Relaxed structures from a DFT study of these cases:
- tricarbonyl(2,3-dimethylbutadiene)ruthenium adsorbed on a full inhibitor layer of acetic acid (bound by AcOH → C2H3O2* + ½ H2; 6.7 per nm²) on bare Cu(111)
- the reaction [C2H3O2]* + Ru(dmbd)(CO)3 → [C2H3O2]Ru(dmbd)(CO)2* + CO (Ru(dmbd)(CO)3 = tricarbonyl(2,3-dimethylbutadiene)ruthenium) at a full inhibitor layer of acetic acid (bound by AcOH → C2H3O2* + ½ H2; 6.7 per nm²) on bare Cu(111)
- the reaction Ru(dmbd)(CO)3 → Ru(dmbd)(CO)2* + CO* (Ru(dmbd)(CO)3 = tricarbonyl(2,3-dimethylbutadiene)ruthenium) at a full inhibitor layer of acetic acid (bound by AcOH → C2H3O2* + ½ H2; 6.7 per nm²) on bare Cu(111)
- tricarbonyl(2,3-dimethylbutadiene)ruthenium adsorbed on a full inhibitor layer of acetic acid (bound by AcOH → C2H3O2* + ½ H2; 6.7 per nm²), less one molecule per cell, on bare Cu(111)
- the reaction [C2H3O2]* + Ru(dmbd)(CO)3 → [C2H3O2]Ru(dmbd)(CO)2* + CO (Ru(dmbd)(CO)3 = tricarbonyl(2,3-dimethylbutadiene)ruthenium) at a full inhibitor layer of acetic acid (bound by AcOH → C2H3O2* + ½ H2; 6.7 per nm²), less one molecule per cell, on bare Cu(111)
- the reaction Ru(dmbd)(CO)3 → Ru(dmbd)(CO)2* + CO* (Ru(dmbd)(CO)3 = tricarbonyl(2,3-dimethylbutadiene)ruthenium) at a full inhibitor layer of acetic acid (bound by AcOH → C2H3O2* + ½ H2; 6.7 per nm²), less one molecule per cell, on bare Cu(111)

They can include metastable forms and reference structures, such as a clean host or a free molecule. Learned potentials proposed many of the starting structures, and made any amorphous part.

A slab (C27Cu108H37O21Ru), relaxed in r2SCAN+rVV10 with the first 54 atoms held:
194
Lattice="13.0813 0 0 -6.5407 11.3288 0 0 0 30" pbc="T T F"
Cu 2.907 0 6
Cu 7.267 0 6
Cu 11.628 0 6
Cu 0.727 1.259 6
Cu 5.087 1.259 6
Cu 9.448 1.259 6
Cu -1.454 2.518 6
Cu 2.907 2.518 6
Cu 7.267 2.518 6
Cu 0.727 3.776 6
Cu 5.087 3.776 6
Cu 9.448 3.776 6
Cu -1.454 5.035 6
Cu 2.907 5.035 6
Cu 7.267 5.035 6
Cu -3.634 6.294 6
Cu 0.727 6.294 6
Cu 5.087 6.294 6
Cu -1.454 7.553 6
Cu 2.907 7.553 6
Cu 7.267 7.553 6
Cu -3.634 8.811 6
Cu 0.727 8.811 6
Cu 5.087 8.811 6
Cu -5.814 10.07 6
Cu -1.453 10.07 6
Cu 2.907 10.07 6
Cu 1.454 0 8.056
Cu 5.814 0 8.056
Cu 10.174 0 8.056
Cu -0.727 1.259 8.056
Cu 3.634 1.259 8.056
Cu 7.994 1.259 8.056
Cu 1.454 2.518 8.056
Cu 5.814 2.518 8.056
Cu 10.174 2.518 8.056
Cu -0.727 3.776 8.056
Cu 3.634 3.776 8.056
Cu 7.994 3.776 8.056
Cu -2.907 5.035 8.056
Cu 1.454 5.035 8.056
Cu 5.814 5.035 8.056
Cu -0.727 6.294 8.056
Cu 3.634 6.294 8.056
Cu 7.994 6.294 8.056
Cu -2.907 7.553 8.056
Cu 1.454 7.553 8.056
Cu 5.814 7.553 8.056
Cu -5.087 8.811 8.056
Cu -0.727 8.811 8.056
Cu 3.634 8.811 8.056
Cu -2.907 10.07 8.056
Cu 1.454 10.07 8.056
Cu 5.814 10.07 8.056
Cu 2.153 1.232 10.11
Cu 6.513 1.234 10.063
Cu 10.894 1.223 10.138
Cu 0.012 2.5 10.138
Cu 4.363 2.501 10.135
Cu 8.742 2.501 10.084
Cu 2.153 3.768 10.111
Cu 6.513 3.767 10.063
Cu 10.895 3.777 10.143
Cu 4.335 5.009 10.145
Cu 8.717 5.003 10.094
Cu -2.196 6.264 10.087
Cu 6.525 6.281 10.081
Cu 0.015 7.535 10.083
Cu 4.343 7.505 10.103
Cu -4.353 7.553 10.084
Cu -2.2 8.825 10.103
Cu 2.188 8.773 10.082
Cu 6.555 8.795 10.084
Cu -0.015 10.047 10.084
Cu 4.347 10.063 10.086
Cu -2.204 11.32 10.142
Cu 2.176 11.323 10.091
Cu -0.014 5.018 10.156
Cu 2.166 6.267 10.17
Cu -4.378 10.061 10.167
Cu 6.528 11.314 10.154
Cu 7.254 2.498 11.996
Cu -1.463 7.546 12.009
Cu 5.083 8.774 12.015
Cu 7.25 0.024 12.053
Cu 2.902 2.494 12.068
Cu 11.598 2.496 12.1
Cu 7.252 4.968 12.052
Cu 9.435 6.271 12.077
Cu 7.268 7.517 12.084
Cu 0.729 8.796 12.085
Cu 2.9 10.049 12.069
Cu 2.887 0.009 12.177
Cu 0.685 1.241 12.214
Cu 5.105 1.248 12.186
Cu 9.427 1.246 12.181
Cu 0.681 3.748 12.203
Cu 5.106 3.744 12.189
Cu 9.432 3.743 12.196
Cu -1.501 5.03 12.222
Cu 2.885 4.977 12.187
Cu 0.697 6.311 12.187
Cu 5.118 6.281 12.156
Cu 2.954 7.51 12.191
Cu -3.594 8.804 12.191
Cu -1.424 10.036 12.156
Cu 7.234 10.011 12.183
Cu 5.037 11.298 12.214
O 8.263 6.66 13.744
O 1.719 9.65 13.723
O 2.811 0.165 14.121
O 5.558 1.003 14.095
O 8.896 1.357 14.09
O 8.975 3.605 14.125
O 5.55 3.991 14.1
O 2.78 4.807 14.134
O -1.713 5.74 14.105
O 5.357 6.228 14.106
O 0.258 6.815 14.075
O 6.756 9.514 14.06
O -1.174 10.095 14.106
O 4.829 10.665 14.114
O 0.769 1.086 14.183
O 0.725 3.91 14.167
O 2.972 7.859 14.189
O -3.599 8.48 14.188
C 2.276 8.827 14.546
C 8.666 2.482 14.625
C -0.836 6.485 14.626
C -4.298 7.516 14.556
C 5.698 9.914 14.636
C 1.785 0.58 14.729
C 1.742 4.4 14.727
C 5.426 5.11 14.681
C -1.102 11.215 14.678
H 6.829 2.496 15.597
H -1.325 8.152 15.791
C 7.88 2.487 15.902
H 5.092 8.359 15.9
C -1.109 7.094 15.972
C 8.486 7.289 16.004
C 2.026 9.109 15.993
C 5.459 9.384 16.02
H 7.404 7.344 16.13
C 1.806 0.453 16.228
H -0.822 2.174 16.189
C 1.744 4.51 16.225
C 5.395 5.102 16.185
H 0.956 8.999 16.171
H 2.286 10.15 16.192
C -1.126 11.226 16.184
H 10.236 4.365 16.341
H 8.796 6.278 16.274
H 11.067 0.835 16.42
H 8.074 1.59 16.485
H 8.084 3.385 16.481
H 2.027 5.524 16.51
H -1.962 6.631 16.455
H -4.432 10.768 16.493
H 5.075 0.862 16.553
H 2.557 1.135 16.634
H 2.494 3.833 16.638
H 5.015 4.151 16.551
H 0.773 4.253 16.638
H 6.414 5.229 16.559
H 4.785 5.926 16.551
H -0.226 7.022 16.606
H -4.106 8.027 16.635
H 2.586 8.436 16.638
H 6.388 9.354 16.583
H 4.715 9.971 16.553
H -1.768 10.427 16.551
H -0.112 11.055 16.553
H 0.838 0.69 16.659
C 11.496 1.742 16.83
H -1.256 4.397 17.053
C -2.293 4.135 17.259
C 10.667 2.672 17.542
H 9.834 0.069 17.768
H -2.66 4.769 18.066
C 9.782 2.125 18.515
C 9.808 0.692 18.654
H 7.931 3.125 18.866
Ru 11.833 1.468 19.016
O 6.773 10.123 18.999
C 6.221 11.128 18.992
C 0.29 2.593 19.102
O 1.228 3.252 19.163
C 8.885 2.96 19.379
H 9.237 0.273 19.476
H 9.31 3.932 19.621
H 8.663 2.441 20.311
C 11.567 1.562 20.904
O 11.371 1.604 22.033

A slab (C27Cu108H37O21Ru), relaxed in r2SCAN+rVV10 with the first 54 atoms held:
194
Lattice="13.0813 0 0 -6.5407 11.3288 0 0 0 30" pbc="T T F"
Cu 2.907 0 6
Cu 7.267 0 6
Cu 11.628 0 6
Cu 0.727 1.259 6
Cu 5.087 1.259 6
Cu 9.448 1.259 6
Cu -1.454 2.518 6
Cu 2.907 2.518 6
Cu 7.267 2.518 6
Cu 0.727 3.776 6
Cu 5.087 3.776 6
Cu 9.448 3.776 6
Cu -1.454 5.035 6
Cu 2.907 5.035 6
Cu 7.267 5.035 6
Cu -3.634 6.294 6
Cu 0.727 6.294 6
Cu 5.087 6.294 6
Cu -1.454 7.553 6
Cu 2.907 7.553 6
Cu 7.267 7.553 6
Cu -3.634 8.811 6
Cu 0.727 8.811 6
Cu 5.087 8.811 6
Cu -5.814 10.07 6
Cu -1.453 10.07 6
Cu 2.907 10.07 6
Cu 1.454 0 8.056
Cu 5.814 0 8.056
Cu 10.174 0 8.056
Cu -0.727 1.259 8.056
Cu 3.634 1.259 8.056
Cu 7.994 1.259 8.056
Cu 1.454 2.518 8.056
Cu 5.814 2.518 8.056
Cu 10.174 2.518 8.056
Cu -0.727 3.776 8.056
Cu 3.634 3.776 8.056
Cu 7.994 3.776 8.056
Cu -2.907 5.035 8.056
Cu 1.454 5.035 8.056
Cu 5.814 5.035 8.056
Cu -0.727 6.294 8.056
Cu 3.634 6.294 8.056
Cu 7.994 6.294 8.056
Cu -2.907 7.553 8.056
Cu 1.454 7.553 8.056
Cu 5.814 7.553 8.056
Cu -5.087 8.811 8.056
Cu -0.727 8.811 8.056
Cu 3.634 8.811 8.056
Cu -2.907 10.07 8.056
Cu 1.454 10.07 8.056
Cu 5.814 10.07 8.056
Cu 8.704 0 10.118
Cu 6.525 1.242 10.057
Cu 10.887 1.227 10.131
Cu 2.153 1.258 10.097
Cu 0.009 2.504 10.139
Cu 8.744 2.506 10.083
Cu -2.179 3.782 10.139
Cu 6.504 3.764 10.059
Cu 4.332 5.011 10.143
Cu 8.721 5.006 10.089
Cu -2.188 6.261 10.089
Cu 6.518 6.276 10.074
Cu -4.351 7.543 10.077
Cu 0.02 7.536 10.092
Cu 4.35 7.52 10.128
Cu -2.202 8.817 10.102
Cu 2.184 8.775 10.091
Cu 6.54 8.781 10.076
Cu -4.392 10.04 10.106
Cu -0.009 10.051 10.109
Cu 4.343 10.054 10.111
Cu -2.179 11.316 10.086
Cu 6.515 11.319 10.129
Cu 4.335 2.506 10.157
Cu 2.167 3.747 10.161
Cu 0 5.015 10.163
Cu 2.17 6.269 10.164
Cu 7.266 2.522 11.991
Cu 7.261 4.97 12.04
Cu -1.469 7.553 12.013
Cu -3.638 11.284 12.026
Cu 7.236 0.044 12.111
Cu 5.097 1.223 12.122
Cu 11.612 2.504 12.098
Cu 9.453 6.282 12.082
Cu 7.286 7.485 12.057
Cu 0.717 8.807 12.113
Cu 5.111 8.778 12.077
Cu 7.265 10.03 12.123
Cu 2.873 10.065 12.09
Cu 11.55 0 12.207
Cu 0.69 1.206 12.185
Cu 9.424 1.268 12.194
Cu 2.911 2.431 12.217
Cu 0.682 3.735 12.221
Cu 5.114 3.73 12.184
Cu 9.451 3.763 12.174
Cu -1.48 5.04 12.232
Cu 2.887 4.983 12.179
Cu 0.709 6.317 12.191
Cu 5.122 6.256 12.157
Cu 2.959 7.529 12.185
Cu -3.631 8.811 12.192
Cu -1.478 10.024 12.162
O 8.279 6.656 13.749
O 6.286 9.228 13.778
O 1.656 9.61 13.803
O 6.131 0.799 13.878
O 1.01 0.785 14.099
O 9.068 1.437 14.137
O 3.016 1.796 14.134
O 9.058 3.687 14.106
O 5.499 3.901 14.114
O 2.749 4.914 14.117
O -1.684 5.796 14.111
O 5.39 6.146 14.097
O 0.326 6.796 14.099
O 0.778 3.842 14.193
O 3.058 7.905 14.168
O -3.802 8.6 14.215
O -1.399 10.143 14.161
O 4.873 10.909 14.204
C 8.825 2.566 14.648
C -0.79 6.524 14.632
C 8.7 7.552 14.57
C 2.331 8.831 14.576
C 5.594 9.963 14.579
C -0.875 11.189 14.61
C 2.084 1.13 14.67
C 1.768 4.416 14.728
C 5.418 5.031 14.681
H 7.046 2.62 15.721
H -1.29 8.241 15.722
C -1.078 7.191 15.949
C 8.112 2.598 15.968
C 8.442 7.267 16.017
C 2.225 9.12 16.041
C 5.687 9.579 16.021
H -3.982 10.93 16.04
C 5.774 0.039 16.095
C 2.268 0.656 16.085
H 5.368 8.538 16.111
H -0.513 2.435 16.219
C 1.803 4.49 16.228
C 5.39 5.038 16.187
H 7.362 7.227 16.162
H 2.544 10.152 16.208
H 8.837 6.277 16.252
H 1.178 9.049 16.337
H 6.73 9.634 16.333
H 5.418 1.033 16.365
H 11.459 1.018 16.378
H -2.58 4.47 16.393
H -1.938 6.753 16.442
H 0.287 11.313 16.372
H 8.357 3.503 16.519
H 4.892 5.936 16.549
H 1.326 0.728 16.626
H 3.049 1.215 16.596
H 8.326 1.71 16.556
H 2.351 3.624 16.606
H 4.888 4.146 16.557
H 0.798 4.457 16.639
H 6.417 5.031 16.558
H 2.324 5.39 16.552
H -0.201 7.146 16.595
H 2.83 8.433 16.628
H -1.33 10.603 16.624
H -4.201 8.024 16.663
H 5.08 10.217 16.656
C 11.832 1.927 16.836
H -1.092 4.616 17.293
C -2.116 4.253 17.362
C 10.942 2.773 17.581
H 10.252 0.126 17.675
H -2.629 4.817 18.14
C 10.087 2.13 18.523
C 10.193 0.697 18.593
H 8.194 3.032 18.919
O -5.829 10.312 18.882
C -6.428 11.291 18.916
Ru 12.17 1.572 19.007
C 0.537 2.807 19.165
O 1.405 3.548 19.285
H 9.644 0.206 19.389
C 9.149 2.872 19.429
H 9.533 3.842 19.738
H 8.944 2.285 20.324
C 11.874 1.573 20.893
O 11.651 1.573 22.017

A slab (C18Cu108H27O18), relaxed in r2SCAN+rVV10 with the first 54 atoms held:
171
Lattice="13.0813 0 0 -6.5407 11.3288 0 0 0 25" pbc="T T F"
Cu 2.907 0 6
Cu 7.267 0 6
Cu 11.628 0 6
Cu 0.727 1.259 6
Cu 5.087 1.259 6
Cu 9.448 1.259 6
Cu -1.454 2.518 6
Cu 2.907 2.518 6
Cu 7.267 2.518 6
Cu 0.727 3.776 6
Cu 5.087 3.776 6
Cu 9.448 3.776 6
Cu -1.454 5.035 6
Cu 2.907 5.035 6
Cu 7.267 5.035 6
Cu -3.634 6.294 6
Cu 0.727 6.294 6
Cu 5.087 6.294 6
Cu -1.454 7.553 6
Cu 2.907 7.553 6
Cu 7.267 7.553 6
Cu -3.634 8.811 6
Cu 0.727 8.811 6
Cu 5.087 8.811 6
Cu -5.814 10.07 6
Cu -1.453 10.07 6
Cu 2.907 10.07 6
Cu 1.454 0 8.056
Cu 5.814 0 8.056
Cu 10.174 0 8.056
Cu -0.727 1.259 8.056
Cu 3.634 1.259 8.056
Cu 7.994 1.259 8.056
Cu 1.454 2.518 8.056
Cu 5.814 2.518 8.056
Cu 10.174 2.518 8.056
Cu -0.727 3.776 8.056
Cu 3.634 3.776 8.056
Cu 7.994 3.776 8.056
Cu -2.907 5.035 8.056
Cu 1.454 5.035 8.056
Cu 5.814 5.035 8.056
Cu -0.727 6.294 8.056
Cu 3.634 6.294 8.056
Cu 7.994 6.294 8.056
Cu -2.907 7.553 8.056
Cu 1.454 7.553 8.056
Cu 5.814 7.553 8.056
Cu -5.087 8.811 8.056
Cu -0.727 8.811 8.056
Cu 3.634 8.811 8.056
Cu -2.907 10.07 8.056
Cu 1.454 10.07 8.056
Cu 5.814 10.07 8.056
Cu 6.504 1.241 10.061
Cu 4.333 2.497 10.141
Cu 8.729 2.477 10.063
Cu 2.148 3.741 10.094
Cu -2.158 3.751 10.109
Cu 6.528 3.752 10.053
Cu -0.021 5.015 10.137
Cu 4.361 5.016 10.087
Cu 8.699 5.028 10.077
Cu -2.197 6.279 10.111
Cu 2.148 6.29 10.111
Cu 6.523 6.282 10.111
Cu -0.003 7.55 10.082
Cu 4.341 7.509 10.107
Cu -4.357 7.56 10.096
Cu -2.187 8.81 10.137
Cu 2.192 8.785 10.079
Cu 6.561 8.796 10.096
Cu -0.023 10.052 10.073
Cu 4.355 10.067 10.09
Cu -2.21 11.316 10.145
Cu 2.189 11.319 10.092
Cu 10.912 1.232 10.159
Cu 2.167 1.251 10.161
Cu -0.006 2.497 10.18
Cu -4.371 10.064 10.172
Cu 6.539 11.313 10.158
Cu 7.255 0.017 12.026
Cu 7.28 2.474 12.031
Cu 9.409 3.745 12.03
Cu 2.909 5.039 12.028
Cu 5.076 8.754 12.02
Cu 5.099 3.77 12.099
Cu 7.261 4.952 12.083
Cu 9.401 6.25 12.103
Cu 0.721 6.303 12.14
Cu -1.423 7.542 12.1
Cu 7.259 7.503 12.124
Cu 0.752 8.835 12.061
Cu 2.908 10.048 12.095
Cu 0.704 1.237 12.205
Cu 9.4 1.247 12.172
Cu 5.112 1.268 12.159
Cu 11.585 2.497 12.203
Cu 2.914 2.558 12.201
Cu 0.708 3.799 12.188
Cu -1.546 5.006 12.178
Cu 5.07 6.288 12.205
Cu 2.919 7.505 12.192
Cu -3.578 8.783 12.182
Cu 7.254 9.993 12.204
Cu -1.413 10.066 12.175
Cu -3.64 11.325 12.203
Cu 5.062 11.257 12.207
O 6.321 4.186 13.784
O -0.279 7.054 13.848
O 1.772 9.65 13.778
O 8.255 6.708 13.858
O 5.519 1.162 14.074
O 9.322 1.427 14.132
O 11.315 2.468 14.131
O 3.045 3.217 14.106
O 1.04 4.232 14.102
O 6.847 9.53 14.122
O -1.095 10.242 14.108
O 4.877 10.606 14.113
O 2.789 0.098 14.155
O 0.811 1.158 14.155
O -1.733 5.382 14.161
O 5.199 6.067 14.235
O 2.77 7.697 14.216
O -3.469 8.461 14.163
C 5.812 5.042 14.598
C -0.972 6.272 14.595
C -4.203 7.552 14.6
C 2.185 8.737 14.582
C 5.516 0.042 14.664
C 1.803 0.63 14.728
C 10.32 1.955 14.706
C 2.119 3.883 14.656
C 5.752 9.873 14.655
H 4.993 8.315 15.841
H 2.744 5.369 16.004
C 1.907 8.984 16.033
C 5.441 9.3 16.012
C 2.344 4.352 16.068
C 5.993 4.726 16.051
C -0.861 6.504 16.072
C 8.713 7.377 16.08
C 5.664 0.079 16.161
C 1.784 0.613 16.234
C 10.341 1.951 16.211
H 5.604 3.723 16.233
H 0.824 8.998 16.165
H 7.062 4.7 16.268
H 0.192 6.537 16.349
H 7.655 7.252 16.308
H -1.294 7.481 16.298
H 2.281 9.973 16.301
H 6.728 0.163 16.394
H 9.226 6.46 16.381
H 10.945 1.096 16.525
H 4.728 9.923 16.548
H 2.796 0.598 16.634
H 5.163 0.958 16.562
H 1.223 1.464 16.617
H 9.338 1.847 16.62
H 10.825 2.855 16.579
H 3.068 3.721 16.579
H 1.402 4.383 16.612
H -1.378 5.726 16.629
H -3.954 8.226 16.619
H 6.35 9.164 16.595
H -1.27 10.497 16.61
H -5.262 11.027 16.554
H 5.494 5.455 16.685
H 2.356 8.218 16.662

A slab (C27Cu108H37O21Ru), relaxed in r2SCAN+rVV10 with the first 54 atoms held:
194
Lattice="13.0813 0 0 -6.5407 11.3288 0 0 0 30" pbc="T T F"
Cu 2.907 0 6
Cu 7.267 0 6
Cu 11.628 0 6
Cu 0.727 1.259 6
Cu 5.087 1.259 6
Cu 9.448 1.259 6
Cu -1.454 2.518 6
Cu 2.907 2.518 6
Cu 7.267 2.518 6
Cu 0.727 3.776 6
Cu 5.087 3.776 6
Cu 9.448 3.776 6
Cu -1.454 5.035 6
Cu 2.907 5.035 6
Cu 7.267 5.035 6
Cu -3.634 6.294 6
Cu 0.727 6.294 6
Cu 5.087 6.294 6
Cu -1.454 7.553 6
Cu 2.907 7.553 6
Cu 7.267 7.553 6
Cu -3.634 8.811 6
Cu 0.727 8.811 6
Cu 5.087 8.811 6
Cu -5.814 10.07 6
Cu -1.453 10.07 6
Cu 2.907 10.07 6
Cu 1.454 0 8.056
Cu 5.814 0 8.056
Cu 10.174 0 8.056
Cu -0.727 1.259 8.056
Cu 3.634 1.259 8.056
Cu 7.994 1.259 8.056
Cu 1.454 2.518 8.056
Cu 5.814 2.518 8.056
Cu 10.174 2.518 8.056
Cu -0.727 3.776 8.056
Cu 3.634 3.776 8.056
Cu 7.994 3.776 8.056
Cu -2.907 5.035 8.056
Cu 1.454 5.035 8.056
Cu 5.814 5.035 8.056
Cu -0.727 6.294 8.056
Cu 3.634 6.294 8.056
Cu 7.994 6.294 8.056
Cu -2.907 7.553 8.056
Cu 1.454 7.553 8.056
Cu 5.814 7.553 8.056
Cu -5.087 8.811 8.056
Cu -0.727 8.811 8.056
Cu 3.634 8.811 8.056
Cu -2.907 10.07 8.056
Cu 1.454 10.07 8.056
Cu 5.814 10.07 8.056
Cu 2.181 1.247 10.149
Cu 6.509 1.24 10.055
Cu 10.892 1.259 10.129
Cu 4.343 2.497 10.143
Cu 8.735 2.493 10.088
Cu 2.153 3.734 10.083
Cu 6.531 3.762 10.057
Cu -0.025 5.006 10.127
Cu 4.363 5.022 10.076
Cu 8.702 4.998 10.1
Cu -2.182 6.28 10.081
Cu 2.151 6.28 10.086
Cu 6.529 6.289 10.124
Cu 4.355 7.537 10.141
Cu -0.003 7.55 10.083
Cu 8.701 7.554 10.09
Cu -2.2 8.802 10.136
Cu 2.187 8.786 10.076
Cu -0.024 10.05 10.071
Cu 4.353 10.04 10.091
Cu -6.519 11.308 10.125
Cu -2.205 11.313 10.138
Cu 2.187 11.315 10.087
Cu -0.007 2.495 10.165
Cu 10.892 3.753 10.166
Cu 6.536 8.792 10.16
Cu -4.374 10.051 10.178
Cu 7.249 0.015 12.025
Cu 7.258 2.47 12.004
Cu 2.901 5.018 12.007
Cu 9.431 6.249 12.029
Cu 5.107 3.763 12.098
Cu 7.254 4.982 12.116
Cu 0.704 6.294 12.118
Cu -1.433 7.532 12.096
Cu 2.865 7.478 12.137
Cu 0.745 8.843 12.063
Cu 2.903 10.056 12.102
Cu 5.066 11.306 12.06
Cu 0.736 1.22 12.187
Cu 9.418 1.215 12.186
Cu 5.115 1.253 12.176
Cu 2.925 2.543 12.191
Cu 11.624 2.47 12.237
Cu 9.387 3.737 12.187
Cu 0.721 3.796 12.17
Cu -1.532 5.009 12.171
Cu 5.034 6.288 12.168
Cu 7.269 7.48 12.179
Cu -3.615 8.749 12.189
Cu 5.044 8.803 12.171
Cu -1.427 10.047 12.152
Cu 7.238 10.016 12.232
Cu -3.621 11.305 12.189
O 6.191 4.197 13.805
O -0.373 7.113 13.828
O 1.783 9.553 13.776
O 2.869 0.096 14.142
O 5.585 1.09 14.096
O 0.958 1.259 14.141
O 8.912 1.333 14.123
C -1.377 2.476 14.098
O 3.106 3.276 14.075
O 9.001 3.578 14.137
O 1.101 4.287 14.075
O 7.698 7.054 14.089
O 2.543 7.479 14.126
O -3.483 8.252 14.102
O 4.884 9.167 14.112
O -1.1 10.173 14.077
O -1.671 5.327 14.157
O 4.979 6.041 14.157
O 7.015 9.846 14.212
C 2.145 8.584 14.541
C 2.193 3.96 14.625
C 5.658 5.081 14.572
C -0.947 6.252 14.585
C 1.919 0.681 14.722
C 8.821 2.461 14.692
C 8.701 7.57 14.666
C 5.914 9.543 14.738
C -1.019 11.287 14.659
O -1.409 2.448 15.234
H 2.772 5.518 15.894
C 2.439 4.482 16.011
C 5.911 4.917 16.038
C 2.041 8.855 16.008
C -0.724 6.406 16.056
C 8.853 7.303 16.137
C 1.957 0.733 16.224
C 8.5 2.446 16.161
H 6.98 5.06 16.202
H 0.345 6.501 16.24
C 5.789 9.68 16.233
H 2.476 9.834 16.204
C -0.946 11.262 16.164
H 7.489 2.054 16.291
H 5.664 3.898 16.337
H 9.332 6.328 16.254
H 0.983 8.902 16.273
H -1.202 7.332 16.385
H 5.334 10.654 16.439
H 2.65 1.525 16.521
H 3.214 3.914 16.519
H -1.498 10.407 16.549
H 0.104 11.156 16.451
H 5.209 0.862 16.582
H 0.974 0.961 16.633
H 8.568 3.441 16.59
H 1.519 4.474 16.59
H -1.133 5.561 16.604
H 5.345 5.642 16.618
H 7.878 7.259 16.622
H -3.599 8.058 16.604
H 2.537 8.082 16.592
H 5.136 8.904 16.631
H -4.205 11.12 16.619
H 9.194 1.771 16.669
H 6.766 9.653 16.711
H 3.585 10.244 18.125
H 8.757 0.039 18.199
O 10.014 5.026 18.4
C 10.541 4.004 18.504
C 0.031 2.92 18.748
Ru 11.322 2.341 18.83
C 2.975 10.852 18.789
O 1.112 3.281 18.919
H 5.648 10.827 18.96
H 7.837 1.583 19.334
H 2.447 10.172 19.465
C 11.791 0.292 19.582
C 10.375 0.454 19.593
C 9.816 1.597 20.225
C 8.345 1.891 20.248
H 8.174 2.959 20.385
H 12.383 0.509 20.463
C 10.783 2.486 20.843
H 7.864 1.373 21.083
H 10.404 3.437 21.203
H 11.566 2.076 21.475
